Relaxed crystal structures

AcTeF (P63/mmc), relaxed in r2SCAN:
{"group": "P6_3/mmc", "cell": {"a": 4.46, "c": 9.269}, "sites": [["Ac", "2c", "1/3", "2/3", 0.25], ["Te", "2a", 0, 0, 0], ["F", "2d", "1/3", "2/3", 0.75]]}

Li2Te (Pnma), relaxed in r2SCAN+rVV10:
{"group": "Pnma", "cell": {"a": 7.168, "b": 4.321, "c": 8.21}, "sites": [["Li", "4c", 0.027, 0.25, 0.1686], ["Li", "4c", 0.1383, 0.25, 0.5681], ["Te", "4c", 0.2534, 0.25, 0.8861]]}

AcTeBr (Pnma), relaxed in r2SCAN:
{"group": "Pnma", "cell": {"a": 12.043, "b": 4.949, "c": 8.149}, "sites": [["Ac", "4c", 0.833, 0.25, 0.1172], ["Te", "4c", 0.1111, 0.25, 0.1401], ["Br", "4c", 0.6274, 0.25, 0.866]]}

LaTeBr (Pnma), relaxed in r2SCAN+rVV10:
{"group": "Pnma", "cell": {"a": 11.674, "b": 4.681, "c": 7.882}, "sites": [["La", "4c", 0.8308, 0.25, 0.1205], ["Te", "4c", 0.1091, 0.25, 0.1404], ["Br", "4c", 0.6229, 0.25, 0.873]]}

YTeCl (Pnma), relaxed in r2SCAN:
{"group": "Pnma", "cell": {"a": 11.412, "b": 4.383, "c": 7.391}, "sites": [["Y", "4c", 0.8279, 0.25, 0.1057], ["Te", "4c", 0.1018, 0.25, 0.1623], ["Cl", "4c", 0.6442, 0.25, 0.8458]]}

LaTeI (Pnma), relaxed in r2SCAN+rVV10:
{"group": "Pnma", "cell": {"a": 11.595, "b": 4.86, "c": 8.218}, "sites": [["La", "4c", 0.8332, 0.25, 0.1187], ["Te", "4c", 0.1164, 0.25, 0.127], ["I", "4c", 0.6061, 0.25, 0.88]]}

GaTeCl (Pnma), relaxed in r2SCAN+rVV10:
{"group": "Pnma", "cell": {"a": 15.172, "b": 4.083, "c": 5.807}, "sites": [["Ga", "4c", 0.3113, 0.25, -0.033], ["Te", "4c", 0.1603, 0.25, 0.1879], ["Cl", "4c", 0.4219, 0.25, 0.2074]]}
